Relaxed structures from a DFT study of an O vacancy near the interface of HfO2/SiO2 on Si(001)

They can include metastable forms and reference structures, such as a clean host or a free molecule. Learned potentials proposed many of the starting structures, and made any amorphous part.

A reaction's end (H6Hf33O129Si122), relaxed in r2SCAN:
290
Lattice="10.8885 0 0 0 10.8885 0 1.0762 -0.3654 37.9438" pbc="T T T"
O 2.871 2.742 0.132
O 8.331 8.125 0.169
Si 9.469 9.287 0.231
Si 4.048 3.87 0.271
Si 1.607 1.749 0.414
Si 2.014 7.065 0.354
Si 4.117 9.401 0.401
Si 7.21 6.988 0.473
Si 7.521 1.813 0.554
Si 9.196 3.59 0.592
Si 0.252 8.166 1.516
Si 2.841 0.063 1.601
Si 5.687 2.796 1.64
Si 8.497 0.033 1.694
Si 3.039 5.478 1.7
Si 5.647 8.209 1.727
Si 0.115 2.779 1.846
Si 8.319 5.4 1.775
Si 4.287 1.39 2.963
Si 9.798 6.809 2.975
Si 1.542 9.541 2.982
Si 7.05 9.585 3.031
Si 6.942 4.117 3.144
Si 1.577 4.173 3.058
Si 4.356 6.815 3.111
Si 9.797 1.304 3.179
Si 5.644 0.037 4.37
Si 2.943 2.749 4.363
Si 8.362 2.716 4.426
Si 0.227 5.504 4.424
Si 2.925 8.199 4.371
Si 8.418 8.177 4.353
Si 0.27 -0.043 4.479
Si 5.658 5.477 4.52
Si 4.299 9.55 5.75
Si 1.621 1.38 5.776
Si 6.996 1.372 5.771
Si 4.267 4.089 5.79
Si 9.748 4.1 5.761
Si 7.073 6.845 5.791
Si 1.583 6.854 5.77
Si 9.75 9.505 5.784
Si 2.966 0.024 7.149
Si 8.376 0.003 7.103
Si 0.228 2.735 7.12
Si 5.651 2.736 7.129
Si 2.924 5.478 7.124
Si 5.676 8.197 7.126
Si 8.407 5.456 7.151
Si 0.22 8.166 7.154
Si 4.33 1.383 8.515
Si 9.732 1.365 8.467
Si 1.577 4.119 8.483
Si 7.015 4.087 8.49
Si 4.309 6.814 8.484
Si 9.759 6.811 8.528
Si 1.586 9.533 8.492
Si 7.042 9.551 8.495
Si 11.072 -0.018 9.823
Si 8.362 2.709 9.845
Si 2.97 2.787 9.829
Si 5.707 0.025 9.864
Si 5.663 5.449 9.856
Si 11.113 5.444 9.879
Si 2.966 8.182 9.852
Si 8.382 8.179 9.87
Si 1.58 1.381 11.069
Si 9.7 4.083 11.191
Si 1.601 6.819 11.215
Si 7.005 6.817 11.22
Si 4.369 9.535 11.198
Si 7.042 1.359 11.283
Si 4.332 4.106 11.269
Si 9.722 9.536 11.262
Si 2.982 0.086 12.403
Si 11.079 2.654 12.43
Si 2.98 5.513 12.607
Si 8.355 5.46 12.572
Si 5.696 8.177 12.635
Si 11.124 8.171 12.577
Si 8.344 -0.042 12.693
Si 5.691 2.728 12.655
Si 1.546 4.036 13.714
Si 1.686 9.602 13.747
Si 4.295 1.31 13.935
Si 9.804 1.318 13.922
Si 9.749 6.809 13.933
Si 7.029 4.118 14.026
Si 4.271 6.91 14.057
Si 7.02 9.479 14.159
Si 2.635 2.51 15.073
Si 10.953 5.176 15.077
Si 0.571 0.173 15.167
Si 8.745 2.961 15.179
Si 3.299 8.771 15.223
Si 5.113 10.399 15.243
Si 5.866 5.752 15.325
Si 8.256 7.837 15.463
O 1.58 1.38 15.614
O 9.859 4.075 15.678
O 7.071 6.76 15.774
H 0.855 5.802 16.161
O 3.057 3.32 16.418
O 8.186 2.173 16.497
H 5.384 -0.057 16.645
O 11.212 10.235 16.568
O 5.139 5.382 16.738
O 2.514 8.653 16.692
O 8.932 8.085 16.95
Si 1.3 9.35 17.539
O 6.456 3.481 17.898
Si 7.863 2.682 17.998
Si 2.585 3.367 17.966
O 10.043 5.892 17.986
O 1.063 3.963 18.088
Si 5.319 4.606 18.136
Si 9.811 7.483 18.186
O 11.25 8.219 18.215
O 9.211 3.461 18.493
O 2.659 1.884 18.58
O 3.824 4.192 18.646
Si 10.493 4.474 18.652
O 1.963 10.247 18.71
O 7.502 1.443 18.942
O 5.969 5.509 19.314
Si 2.054 0.748 19.541
O 9.042 7.718 19.621
O 11.433 1.249 19.911
O 6.669 10.061 20
O 10.698 4.708 20.229
Si 7.523 0.541 20.268
O 9.109 0.247 20.54
Si 6.368 5.13 20.841
O 2.92 0.581 20.89
Si 10.398 1.018 21.107
O 7.814 4.487 21.143
Si 9.211 7.943 21.22
Hf 5.986 8.757 21.297
O 5.252 4.1 21.451
O 6.336 6.598 21.543
O 7.018 1.265 21.614
O 10.337 8.94 21.635
O 3.253 5.74 21.704
O 4.133 8.223 21.843
Hf 9.716 4.439 21.856
O 10.054 2.401 21.954
O 7.842 8.472 22.008
O 9.332 6.539 22.074
O 2.793 3.146 22.199
Si 3.87 4.338 22.223
O 1.55 7.688 22.153
O 11.077 0.27 22.378
Si 3.017 7.184 22.376
O 5.484 10.209 22.599
Hf 3.098 1.032 22.809
H 8.416 10.344 23.005
Hf 0.703 9.219 23.14
O 11.273 4.835 23.171
Hf 7.58 6.601 23.328
O 2.606 9.937 23.309
Hf 6.589 0.863 23.511
O 4.864 1.92 23.537
O 1.559 1.809 23.792
O 6.453 4.981 23.845
H 8.419 10.294 23.759
O 3.841 4.562 23.885
Hf 10.415 1.519 24.033
O 8.4 2.035 24.009
O 8.853 4.881 23.998
O 3.362 7.217 24.051
O 5.893 7.602 24.055
Hf 1.819 3.834 24.193
Hf 4.468 9.198 24.163
O 11.462 7.814 24.66
Hf 10.445 6.028 24.772
O 8.741 7.437 24.789
O 10.598 10.546 24.758
O 6.223 10.152 24.938
Hf 7.492 3.615 25.043
Hf 5.03 5.922 25
O 3.719 0.344 25.066
O 10.963 3.097 25.288
O 6.552 1.696 25.524
O 1.395 5.495 25.473
Hf 4.503 2.239 25.687
O 2.673 3.032 25.911
O 5.569 4.02 26.009
Hf 2.168 7.356 26.012
O 3.745 8.796 26.061
O 6.676 6.274 26.331
O 3.75 6.043 26.517
Hf 7.014 -0.222 26.68
O 9.887 6.058 26.716
O 1.368 0.777 26.828
Hf 8.297 7.565 26.765
O 1.311 9.162 26.821
Hf 10.381 10.327 26.788
O 7.993 3.798 26.932
Hf 2.981 10.54 26.886
O 9.795 1.403 26.963
Hf 0.935 2.7 27.174
O 4.435 1.167 27.414
O 6.749 8.9 27.549
O 9.928 8.405 27.676
Hf 6.484 4.951 27.925
O 1.936 6.967 28.065
O 7.16 1.141 28.188
O 10.35 3.827 28.225
Hf 8.808 2.431 28.347
O 2.2 3.859 28.313
Hf 3.373 5.534 28.504
O 8.048 6.225 28.546
O 4.854 3.809 28.584
Hf 9.925 5.712 28.781
O 5.219 6.501 28.814
O 2.726 9.755 28.849
Hf 11.701 8.595 28.895
O 10.636 10.435 28.891
Hf 5.501 1.914 29.167
Hf 5.769 8.439 29.338
O 0.946 1.902 29.355
O 7.285 3.494 29.387
O 5.326 10.521 29.578
O 3.697 1.534 29.987
O 10.901 7.042 29.953
Hf 2.355 3.035 30.19
O 9.255 1.888 30.259
O 2.825 5.194 30.377
O 7.347 8.262 30.361
Hf 3.538 10.373 30.516
Hf 10.9 0.539 30.594
O 9.546 4.652 30.733
O 0.955 9.373 30.847
O 4.424 8.521 30.879
O 5.849 2.501 31.234
Hf 7.899 3.241 31.373
O 1.913 0.859 31.638
O 1.059 3.689 31.675
Si 7.689 8.433 31.93
O 3.526 3.448 32.036
Si 10.58 4.507 31.962
O 7.066 4.942 32.054
Hf 11.146 7.916 32.103
O 2.389 7.258 32.244
O 9.156 7.876 32.174
O 9.865 0.082 32.268
O 7.432 9.974 32.327
Si 4.824 2.628 32.502
Hf 2.523 5.228 32.455
O 11.231 5.862 32.536
O 7.818 1.727 32.632
O 6.491 7.602 32.746
O 3.216 9.865 32.711
Si 8.4 0.258 32.923
O 4.229 1.168 32.913
O 4.713 5.963 32.93
Hf 4.06 7.985 32.941
Si 2.734 0.496 33.011
O 9.764 3.625 33.079
Si 6.366 5.948 33.075
O 5.434 3.344 33.839
O 11.177 8.737 33.896
O 1.915 0.785 34.338
O 2.398 5.232 34.413
O 8.264 0.086 34.548
O 7.182 5.843 34.488
Si 9.98 3.462 34.738
O 3.415 7.639 34.8
O 11.503 2.902 35.077
O 9.244 7.487 35.215
O 8.781 2.536 35.26
O 3.477 2.568 35.33
O 9.637 4.939 35.288
Si 10.737 8.166 35.337
Si 5.107 2.819 35.365
Si 2.43 6.488 35.429
O 6.192 1.59 35.51
Si 1.951 1.975 35.45
Si 8.474 6.08 35.458
Si 7.805 1.264 35.555
O 11.815 7.024 35.719
O 5.44 3.823 36.61
O 10.785 9.254 36.575
O 1.862 1.288 36.915
O 2.86 5.914 36.89
O 7.85 6.022 36.957
O 8.148 0.801 37.055
H 5.844 9.609 37.136
H 10.763 3.648 37.208
O 4.114 7.899 37.865

A reaction's end (H6Hf33O129Si122), relaxed in r2SCAN:
290
Lattice="10.8885 0 0 0 10.8885 0 1.0762 -0.3654 37.9438" pbc="T T T"
O 2.843 2.756 0.144
O 8.315 8.135 0.185
Si 4.025 3.879 0.283
Si 9.454 9.296 0.252
Si 1.583 1.758 0.424
Si 2.008 7.087 0.362
Si 4.109 9.426 0.411
Si 7.192 6.996 0.476
Si 7.505 1.818 0.558
Si 9.177 3.6 0.593
Si 0.24 8.176 1.527
Si 2.826 0.08 1.61
Si 5.671 2.805 1.643
Si 8.482 0.045 1.708
Si 3.024 5.494 1.708
Si 5.633 8.223 1.731
Si 8.303 5.41 1.778
Si 0.094 2.794 1.853
Si 4.27 1.405 2.97
Si 9.782 6.819 2.98
Si 1.528 9.555 2.987
Si 7.033 9.597 3.038
Si 6.926 4.128 3.145
Si 1.559 4.188 3.061
Si 4.342 6.83 3.116
Si 9.781 1.319 3.188
Si 5.628 0.051 4.374
Si 8.346 2.731 4.43
Si 2.927 2.766 4.366
Si 0.211 5.517 4.429
Si 2.911 8.213 4.373
Si 8.404 8.19 4.357
Si 0.258 -0.028 4.482
Si 5.645 5.491 4.521
Si 1.607 1.396 5.777
Si 6.98 1.387 5.772
Si 4.251 4.106 5.79
Si 9.732 4.115 5.763
Si 1.568 6.87 5.77
Si 7.058 6.859 5.792
Si 9.736 9.522 5.784
Si 4.284 9.565 5.752
Si 2.95 0.04 7.148
Si 8.363 0.02 7.102
Si 0.213 2.751 7.12
Si 5.634 2.752 7.127
Si 2.911 5.497 7.122
Si 5.661 8.212 7.126
Si 8.392 5.472 7.152
Si 0.206 8.183 7.152
Si 4.316 1.397 8.513
Si 9.716 1.384 8.468
Si 1.564 4.138 8.476
Si 6.997 4.104 8.487
Si 4.295 6.831 8.485
Si 9.746 6.829 8.525
Si 1.571 9.55 8.491
Si 7.031 9.566 8.49
Si 11.055 -0.002 9.82
Si 8.343 2.729 9.842
Si 2.957 2.806 9.82
Si 5.698 0.041 9.856
Si 5.65 5.467 9.856
Si 11.101 5.464 9.87
Si 2.952 8.202 9.851
Si 8.369 8.196 9.866
Si 1.563 1.404 11.056
Si 9.681 4.112 11.18
Si 1.585 6.839 11.211
Si 6.996 6.835 11.218
Si 4.366 9.55 11.191
Si 7.026 1.374 11.278
Si 4.318 4.12 11.262
Si 9.703 9.554 11.259
Si 2.982 0.116 12.377
Si 11.051 2.676 12.407
Si 2.964 5.526 12.594
Si 8.352 5.49 12.577
Si 5.69 8.191 12.636
Si 11.106 8.19 12.572
Si 8.324 -0.026 12.691
Si 5.678 2.744 12.651
Si 1.512 4.058 13.686
Si 1.685 9.628 13.702
Si 4.278 1.332 13.93
Si 9.785 1.344 13.906
Si 7.029 4.13 14.015
Si 9.737 6.844 13.956
Si 4.268 6.906 14.044
Si 7.004 9.498 14.168
Si 2.605 2.539 15.041
Si 0.564 0.197 15.115
Si 10.938 5.193 15.076
Si 8.732 2.975 15.189
Si 3.282 8.766 15.173
Si 5.083 10.41 15.236
Si 5.871 5.753 15.316
Si 8.239 7.868 15.5
O 1.564 1.401 15.605
O 9.844 4.093 15.683
O 7.057 6.779 15.771
H 0.839 5.807 16.166
O 3.018 3.423 16.346
O 8.17 2.194 16.511
O 11.163 10.208 16.477
H 5.34 -0.055 16.644
O 2.459 8.598 16.614
O 5.187 5.337 16.734
O 8.867 8.106 17.015
Si 1.26 9.331 17.443
Si 2.576 3.428 17.901
Si 7.885 2.672 18.032
O 6.449 3.43 17.993
O 10.004 5.929 18.029
O 1.062 4.023 18.077
Si 5.334 4.592 18.148
Si 9.783 7.52 18.234
O 11.228 8.24 18.194
O 2.654 1.908 18.414
O 9.226 3.482 18.489
O 3.82 4.204 18.624
O 1.949 10.267 18.557
Si 10.491 4.506 18.657
O 7.622 1.421 18.991
O 5.969 5.521 19.317
Si 2.066 0.766 19.363
O 9.106 7.787 19.715
O 0.581 1.295 19.808
O 6.784 10.025 19.999
O 10.709 4.715 20.236
Si 7.63 0.498 20.306
O 9.221 0.204 20.593
O 2.991 0.552 20.661
Si 6.385 5.112 20.834
Si 10.526 1.006 21.068
O 7.824 4.439 21.104
Si 9.225 7.973 21.328
Hf 6.03 8.725 21.268
O 5.251 4.088 21.43
O 3.202 5.713 21.644
O 6.396 6.569 21.557
O 7.096 1.193 21.657
O 4.164 8.159 21.654
Hf 9.707 4.426 21.844
O 10.127 2.362 21.948
O 10.301 8.979 21.858
O 2.756 3.127 22.048
Si 3.832 4.313 22.139
O 9.35 6.528 22.116
O 1.618 7.776 22.116
O 7.846 8.473 22.106
O 11.408 0.308 22.26
Si 3.067 7.18 22.301
Hf 2.963 1.041 22.559
O 5.521 10.11 22.599
O 11.271 4.806 23.144
Hf 0.816 9.234 23.191
Hf 7.572 6.591 23.374
O 2.755 10.029 23.422
Hf 6.565 0.778 23.532
O 4.666 1.681 23.524
O 1.642 1.826 23.84
O 3.836 4.481 23.814
O 6.44 4.946 23.848
Hf 10.458 1.576 23.982
O 8.435 1.949 24.034
O 8.842 4.844 23.968
O 3.407 7.164 23.959
O 5.898 7.549 24.098
Hf 1.821 3.842 24.184
Hf 4.559 9.174 24.224
Hf 10.418 6.028 24.727
O 11.493 7.833 24.688
O 10.676 10.61 24.73
O 8.737 7.428 24.839
O 6.566 10.065 24.867
Hf 7.476 3.561 25.026
Hf 4.99 5.863 24.985
O 10.973 3.071 25.266
O 6.451 1.734 25.396
O 1.365 5.459 25.438
O 4.278 0.042 25.455
Hf 4.443 2.233 25.655
H 9.047 9.71 25.758
O 2.661 3.083 25.932
O 5.524 3.975 25.994
O 3.729 8.573 26.028
Hf 2.154 7.25 26.062
O 6.669 6.224 26.332
O 3.712 5.923 26.508
H 8.787 9.79 26.472
O 9.848 5.905 26.617
Hf 6.243 -0.187 26.784
Hf 8.291 7.396 26.846
Hf 10.928 10.581 26.797
O 1.683 0.789 26.905
O 7.954 3.724 26.913
O 1.408 9.081 26.95
O 10.005 1.452 27.005
Hf 3.28 10.25 27.13
Hf 0.974 2.747 27.216
O 4.621 1.277 27.462
O 7.064 8.954 27.527
Hf 6.483 4.907 27.93
O 9.964 7.888 28.03
O 7.205 1.122 28.074
O 1.93 6.887 28.102
O 10.359 3.848 28.221
Hf 8.818 2.398 28.33
O 2.209 3.865 28.364
O 4.873 3.881 28.642
Hf 3.44 5.525 28.572
O 8.054 6.082 28.557
Hf 9.997 5.772 28.786
O 5.239 6.582 28.752
O 10.617 10.33 28.797
Hf 11.671 8.473 29.015
O 2.719 9.743 29.083
Hf 5.589 1.934 29.229
Hf 5.744 8.551 29.205
O 0.934 1.864 29.349
O 7.284 3.424 29.392
O 5.478 -0.184 29.743
O 3.715 1.595 29.971
O 11.078 6.871 30.136
O 9.238 1.832 30.23
Hf 2.332 3.016 30.222
O 7.345 8.34 30.264
O 2.892 5.157 30.426
Hf 10.868 0.478 30.579
Hf 3.68 10.478 30.628
O 9.527 4.646 30.747
O 4.519 8.596 30.881
O 11.594 9.348 30.895
O 5.827 2.569 31.278
Hf 7.903 3.241 31.394
O 1.884 0.841 31.628
O 1.028 3.706 31.674
Si 7.66 8.438 31.837
Si 10.548 4.508 31.985
O 3.452 3.405 32.115
O 7.078 4.936 32.071
O 9.106 7.829 32.132
O 2.377 7.241 32.224
Hf 11.085 7.858 32.162
O 9.869 0.151 32.294
O 7.454 9.968 32.308
Si 4.788 2.623 32.528
Hf 2.482 5.214 32.483
O 7.78 1.72 32.633
O 11.194 5.817 32.666
O 6.475 7.601 32.674
O 3.169 9.844 32.712
O 4.204 1.119 32.848
Si 8.388 0.261 32.925
O 4.714 5.951 32.927
Hf 4.062 7.963 32.892
Si 2.683 0.475 33.018
O 9.728 3.591 33.078
Si 6.367 5.964 33.06
O 5.407 3.314 33.867
O 11.138 8.759 33.922
O 1.886 0.783 34.349
O 2.429 5.239 34.44
O 7.168 5.887 34.483
O 8.232 0.081 34.55
Si 9.948 3.451 34.739
O 3.434 7.657 34.779
O 11.477 2.9 35.081
O 9.25 7.484 35.246
O 3.456 2.545 35.343
O 8.752 2.526 35.273
O 9.604 4.929 35.283
Si 5.083 2.805 35.392
Si 2.457 6.515 35.43
Si 10.736 8.175 35.363
O 6.166 1.575 35.545
Si 1.922 1.974 35.461
Si 8.459 6.087 35.461
Si 7.781 1.251 35.567
O 11.837 7.047 35.722
O 5.417 3.824 36.622
O 10.781 9.262 36.601
O 1.832 1.291 36.928
O 2.877 5.941 36.896
O 7.835 6.026 36.962
O 8.139 0.787 37.065
H 5.836 9.635 37.147
H 10.747 3.659 37.211
O 4.099 7.93 37.881

A reaction's end (H6Hf33O129Si122), relaxed in r2SCAN:
290
Lattice="10.8885 0 0 0 10.8885 0 1.0762 -0.3654 37.9438" pbc="T T T"
O 2.873 2.725 0.119
O 8.347 8.117 0.198
Si 4.047 3.854 0.28
Si 9.49 9.272 0.269
Si 1.612 1.721 0.38
Si 2.041 7.055 0.352
Si 4.14 9.397 0.415
Si 7.234 6.97 0.495
Si 7.527 1.795 0.554
Si 9.199 3.572 0.586
Si 0.271 8.139 1.529
Si 2.848 0.053 1.601
Si 5.691 2.776 1.641
Si 8.5 0.019 1.709
Si 3.043 5.461 1.707
Si 5.658 8.189 1.737
Si 0.122 2.752 1.824
Si 8.334 5.377 1.789
Si 4.289 1.374 2.967
Si 9.811 6.787 2.987
Si 1.554 9.525 2.986
Si 7.054 9.567 3.042
Si 1.575 4.147 3.051
Si 6.947 4.096 3.148
Si 4.361 6.797 3.118
Si 9.804 1.292 3.181
Si 5.644 0.018 4.376
Si 2.943 2.732 4.365
Si 8.367 2.697 4.432
Si 0.232 5.476 4.43
Si 2.93 8.181 4.378
Si 8.424 8.156 4.359
Si 5.661 5.457 4.523
Si 0.273 10.827 4.48
Si 1.621 1.362 5.778
Si 6.997 1.352 5.774
Si 4.266 4.072 5.793
Si 9.748 4.081 5.769
Si 1.585 6.833 5.773
Si 7.074 6.826 5.795
Si 4.301 9.532 5.757
Si 9.752 9.488 5.787
Si 8.374 -0.018 7.107
Si 0.226 2.713 7.125
Si 5.648 2.717 7.13
Si 2.923 5.458 7.129
Si 5.675 8.177 7.131
Si 2.963 0.005 7.152
Si 8.404 5.437 7.157
Si 0.218 8.145 7.155
Si 9.728 1.345 8.472
Si 4.325 1.366 8.518
Si 1.573 4.1 8.487
Si 7.009 4.068 8.493
Si 4.306 6.794 8.488
Si 9.755 6.793 8.532
Si 1.581 9.514 8.493
Si 7.04 9.531 8.501
Si 11.064 -0.04 9.828
Si 8.354 2.689 9.847
Si 2.962 2.766 9.836
Si 5.702 0.009 9.864
Si 5.656 5.428 9.86
Si 11.105 5.424 9.881
Si 2.958 8.163 9.853
Si 8.376 8.157 9.878
Si 1.567 1.362 11.076
Si 9.689 4.064 11.194
Si 1.591 6.801 11.216
Si 6.997 6.794 11.226
Si 4.359 9.52 11.193
Si 7.033 1.341 11.286
Si 4.323 4.086 11.274
Si 9.714 9.516 11.269
Si 2.971 0.064 12.403
Si 11.059 2.634 12.437
Si 8.342 5.432 12.582
Si 2.965 5.494 12.607
Si 11.113 8.147 12.583
Si 5.683 8.164 12.627
Si 8.333 -0.06 12.697
Si 5.683 2.708 12.661
Si 1.527 4.019 13.714
Si 1.674 9.582 13.749
Si 4.283 1.29 13.934
Si 9.784 1.3 13.937
Si 9.734 6.786 13.94
Si 7.018 4.09 14.044
Si 4.256 6.901 14.043
Si 7.003 9.46 14.155
Si 2.623 2.492 15.065
Si 10.933 5.15 15.086
Si 0.559 0.157 15.166
Si 8.724 2.927 15.22
Si 3.284 8.753 15.227
Si 5.099 10.38 15.246
Si 5.847 5.744 15.308
Si 8.236 7.823 15.459
O 1.569 1.363 15.611
O 9.843 4.048 15.699
O 7.055 6.742 15.774
H 0.84 5.78 16.163
O 3.045 3.31 16.405
H 5.375 -0.076 16.646
O 8.177 2.14 16.551
O 11.198 10.221 16.566
O 5.082 5.39 16.703
O 2.496 8.634 16.694
O 8.909 8.091 16.941
Si 1.284 9.337 17.54
Si 2.565 3.363 17.949
O 6.44 3.52 17.853
Si 7.826 2.697 18.034
O 10.007 5.899 17.976
O 1.039 3.954 18.06
Si 5.284 4.623 18.102
Si 9.779 7.492 18.184
O 11.227 8.214 18.218
O 9.187 3.468 18.513
O 2.655 1.88 18.564
O 3.798 4.197 18.63
Si 10.476 4.481 18.633
O 1.95 10.24 18.705
O 7.399 1.537 19.055
O 5.931 5.546 19.265
Si 2.045 0.747 19.525
O 9 7.748 19.611
O 11.428 1.266 19.882
O 6.615 10.088 20.033
O 10.713 4.734 20.201
Si 7.498 0.547 20.321
O 9.1 0.249 20.45
Si 6.346 5.181 20.786
O 2.907 0.58 20.879
Si 10.369 1.022 21.053
O 7.79 4.532 21.081
Si 9.179 7.988 21.209
O 5.242 4.153 21.42
Hf 5.957 8.798 21.356
O 6.331 6.655 21.48
O 10.332 8.965 21.596
O 7.079 1.165 21.746
O 3.215 5.764 21.698
Hf 9.689 4.462 21.801
O 4.088 8.243 21.776
O 9.992 2.41 21.891
O 9.307 6.562 22.034
O 7.84 8.539 22.046
O 1.513 7.712 22.149
O 2.817 3.147 22.169
Si 3.859 4.367 22.193
O 11.048 0.296 22.337
Si 2.986 7.219 22.354
O 5.4 10.239 22.682
Hf 3.102 1.03 22.792
O 11.271 4.825 23.106
Hf 0.659 9.239 23.129
Hf 7.556 6.606 23.277
O 2.566 9.95 23.313
Hf 6.57 0.814 23.646
O 4.871 1.923 23.569
O 1.563 1.829 23.754
O 6.429 5.01 23.813
Hf 10.396 1.586 23.941
O 3.827 4.583 23.859
O 8.838 4.828 23.91
O 8.367 1.988 24.043
O 3.333 7.259 24.038
O 5.854 7.642 23.99
Hf 1.811 3.851 24.155
Hf 4.411 9.219 24.209
O 11.432 7.832 24.642
O 10.528 -0.225 24.731
Hf 10.416 6.011 24.698
O 8.725 7.358 24.71
Hf 7.464 3.618 25.003
Hf 5.001 5.96 24.964
O 3.64 0.365 25.09
O 6.13 10.164 25.088
O 10.954 3.142 25.233
O 1.385 5.511 25.428
O 6.497 1.734 25.576
Hf 4.471 2.279 25.654
O 2.65 3.067 25.911
O 5.545 4.066 25.944
Hf 2.092 7.359 26.017
O 3.662 8.818 26.109
H 9.318 9.07 26.165
O 6.66 6.34 26.277
O 3.723 6.079 26.497
H 8.344 -0.085 26.585
O 9.864 6.014 26.619
Hf 8.4 7.511 26.729
O 1.345 0.828 26.798
Hf 10.369 10.525 26.776
O 7.972 3.831 26.886
O 1.177 9.173 26.87
Hf 2.892 10.54 26.909
Hf 6.479 -0.141 27.014
O 9.913 1.607 27.066
Hf 0.886 2.784 27.155
O 4.583 1.075 27.343
O 6.949 8.847 27.562
Hf 6.484 5.014 27.828
O 1.882 6.953 28.07
O 9.901 7.895 28.188
O 7.166 1.299 28.284
O 2.214 3.824 28.349
O 10.372 3.981 28.251
Hf 8.838 2.596 28.383
O 4.844 3.834 28.449
Hf 3.317 5.528 28.484
O 7.985 6.196 28.536
O 5.19 6.449 28.782
Hf 9.934 5.895 28.857
O 2.605 9.829 28.907
O 10.493 10.386 28.851
Hf 11.627 8.562 28.984
O 5.359 10.257 29.094
Hf 5.577 2.181 29.192
O 0.936 1.882 29.328
Hf 5.956 8.254 29.289
O 7.264 3.618 29.417
O 3.835 1.511 29.945
Hf 2.355 2.961 30.218
O 11.121 6.939 30.179
O 9.257 1.979 30.276
O 2.965 5.125 30.386
O 7.474 8.179 30.424
Hf 3.739 10.34 30.376
Hf 10.868 0.532 30.568
O 9.527 4.756 30.779
O 4.609 8.541 30.84
O 11.656 9.418 30.892
O 5.845 2.633 31.244
Hf 7.929 3.317 31.411
O 1.931 0.94 31.553
O 1.052 3.758 31.605
Si 10.587 4.561 31.977
Si 7.737 8.454 31.985
O 3.474 3.4 32.107
O 7.113 5.012 32.095
O 2.44 7.27 32.198
Hf 11.173 7.911 32.165
O 9.87 0.207 32.286
O 9.191 7.904 32.307
O 7.463 10.022 32.265
Hf 2.526 5.239 32.435
Si 4.829 2.653 32.53
O 3.24 9.883 32.532
O 7.763 1.772 32.633
O 11.261 5.85 32.668
O 6.52 7.665 32.817
Si 8.39 0.318 32.91
Si 2.773 0.512 32.897
O 4.297 1.148 32.86
O 4.756 5.999 32.922
Hf 4.1 8.004 32.912
O 9.777 3.616 33.059
Si 6.401 6.001 33.118
O 5.448 3.366 33.857
O 11.248 8.765 33.955
O 1.982 0.774 34.254
O 2.492 5.255 34.398
O 8.239 0.094 34.526
O 7.213 5.875 34.527
Si 10.006 3.444 34.72
O 3.455 7.68 34.771
O 11.53 2.87 35.038
O 8.806 2.522 35.248
O 3.498 2.554 35.315
O 9.669 4.921 35.276
O 9.31 7.476 35.259
Si 1.981 1.936 35.4
Si 5.119 2.827 35.378
Si 2.5 6.505 35.418
Si 10.799 8.166 35.376
O 6.205 1.603 35.522
Si 8.525 6.076 35.48
Si 7.814 1.265 35.555
O 11.883 7.021 35.737
O 5.443 3.829 36.624
O 10.832 9.243 36.621
O 1.89 1.242 36.866
O 2.938 5.919 36.872
O 8.167 0.789 37.048
O 7.902 5.992 36.978
H 10.757 3.626 37.198
H 5.873 9.604 37.153
O 4.13 7.903 37.88
